Relaxed surfaces of RuIr3O8 (Immm)

Miller indices refer to the conventional cell with roughly a = 6.4 Å, b = 6.4 Å, c = 6.4 Å. A slab's termination, or an adsorbate's site, needn't be the most stable one. Unless it was free, the lattice is the bulk crystal's, which may come from another functional.

A (001) slab with OH added as an adsorbate (HIr9O25Ru3), relaxed in RPBE with the first 22 atoms held:
38
Lattice="6.3592 0 0 0 6.4499 0 0 0 23.3694" pbc="T T F"
O 0 0 5.98
O 3.18 0 5.988
O 1.597 1.995 7.144
O 4.762 1.995 7.144
O 1.597 4.455 7.144
O 4.762 4.455 7.144
Ir 1.584 0 7.165
Ir 4.775 0 7.165
Ir 0 3.225 7.246
Ru 3.18 3.225 7.289
O 3.18 0 8.437
O 0 0 8.454
O 0 3.225 9.201
O 3.18 3.225 9.184
Ru 0 0 10.435
Ir 3.18 0 10.435
O 1.586 1.235 10.435
O 4.773 1.235 10.435
Ir 1.599 3.225 10.435
Ir 4.76 3.225 10.435
O 1.586 5.215 10.435
O 4.773 5.215 10.435
O 0 3.214 11.676
O 3.18 3.221 11.674
O 0 0.011 12.406
O 3.18 0.014 12.424
Ru 3.179 3.23 13.568
Ir 1.584 0.011 13.687
Ir 4.775 0.011 13.687
O 1.597 2.003 13.704
O 4.763 2.003 13.703
Ir 0 3.24 13.744
O 1.598 4.465 13.673
O 4.759 4.465 13.676
O 3.179 0 14.861
O 0 6.417 14.869
O 0.004 3.251 15.692
H 6.342 4.18 15.995

A (001) slab with OH added as an adsorbate (HIr9O25Ru3), relaxed in RPBE with the first 22 atoms held:
38
Lattice="6.3592 0 0 0 6.4499 0 0 0 23.3694" pbc="T T F"
O 0 0 5.98
O 3.18 0 5.988
O 1.597 1.995 7.144
O 4.762 1.995 7.144
O 1.597 4.455 7.144
O 4.762 4.455 7.144
Ir 1.584 0 7.165
Ir 4.775 0 7.165
Ir 0 3.225 7.246
Ru 3.18 3.225 7.289
O 3.18 0 8.437
O 0 0 8.454
O 0 3.225 9.201
O 3.18 3.225 9.184
Ru 0 0 10.435
Ir 3.18 0 10.435
O 1.586 1.235 10.435
O 4.773 1.235 10.435
Ir 1.599 3.225 10.435
Ir 4.76 3.225 10.435
O 1.586 5.215 10.435
O 4.773 5.215 10.435
O 6.357 3.235 11.649
O 3.182 3.226 11.708
O 3.182 6.449 12.422
O 6.358 6.449 12.413
Ir 0.007 3.224 13.589
Ir 1.584 0 13.687
Ir 4.776 0 13.692
O 1.583 1.985 13.675
O 4.78 1.99 13.701
Ru 3.181 3.224 13.712
O 1.583 4.464 13.681
O 4.779 4.459 13.704
O 0.001 0.003 14.879
O 3.179 0.004 14.857
O 3.078 3.215 15.617
H 3.95 3.192 16.055

A (001) slab with O2H added as an adsorbate (HIr9O26Ru3), relaxed in RPBE with the first 22 atoms held:
39
Lattice="6.3592 0 0 0 6.4499 0 0 0 23.3694" pbc="T T F"
O 0 0 5.98
O 3.18 0 5.988
O 1.597 1.995 7.144
O 4.762 1.995 7.144
O 1.597 4.455 7.144
O 4.762 4.455 7.144
Ir 1.584 0 7.165
Ir 4.775 0 7.165
Ir 0 3.225 7.246
Ru 3.18 3.225 7.289
O 3.18 0 8.437
O 0 0 8.454
O 0 3.225 9.201
O 3.18 3.225 9.184
Ru 0 0 10.435
Ir 3.18 0 10.435
O 1.586 1.235 10.435
O 4.773 1.235 10.435
Ir 1.599 3.225 10.435
Ir 4.76 3.225 10.435
O 1.586 5.215 10.435
O 4.773 5.215 10.435
O 0 3.234 11.685
O 3.179 3.216 11.673
O 3.179 0.007 12.414
O 6.357 0.008 12.431
Ru 3.174 3.239 13.56
Ir 1.613 0.012 13.678
Ir 4.743 0.01 13.679
O 1.607 2 13.726
O 4.759 1.999 13.711
O 1.603 4.474 13.694
O 4.735 4.476 13.712
Ir 6.352 3.236 13.78
O 3.179 0.011 14.865
O 0.002 6.412 14.972
H 0.038 0.756 15.59
O 6.31 3.3 15.718
O 0.205 2.22 16.422

A (001) slab with O2H added as an adsorbate (HIr9O26Ru3), relaxed in RPBE with the first 22 atoms held:
39
Lattice="6.3592 0 0 0 6.4499 0 0 0 23.3694" pbc="T T F"
O 0 0 5.98
O 3.18 0 5.988
O 1.597 1.995 7.144
O 4.762 1.995 7.144
O 1.597 4.455 7.144
O 4.762 4.455 7.144
Ir 1.584 0 7.165
Ir 4.775 0 7.165
Ir 0 3.225 7.246
Ru 3.18 3.225 7.289
O 3.18 0 8.437
O 0 0 8.454
O 0 3.225 9.201
O 3.18 3.225 9.184
Ru 0 0 10.435
Ir 3.18 0 10.435
O 1.586 1.235 10.435
O 4.773 1.235 10.435
Ir 1.599 3.225 10.435
Ir 4.76 3.225 10.435
O 1.586 5.215 10.435
O 4.773 5.215 10.435
O 3.184 3.23 11.668
O 6.354 3.235 11.687
O 3.183 6.447 12.429
O 6.357 6.446 12.408
Ru 3.181 3.224 13.556
O 1.606 1.984 13.657
O 4.752 1.986 13.686
Ir 0.014 3.224 13.702
O 1.611 4.463 13.678
O 4.758 4.46 13.698
Ir 1.586 6.449 13.686
Ir 4.775 6.449 13.694
O 0.004 0.003 14.871
O 3.177 0.009 14.875
O 6.32 3.137 15.64
O 1.281 3.188 16.248
H 1.185 2.46 16.896
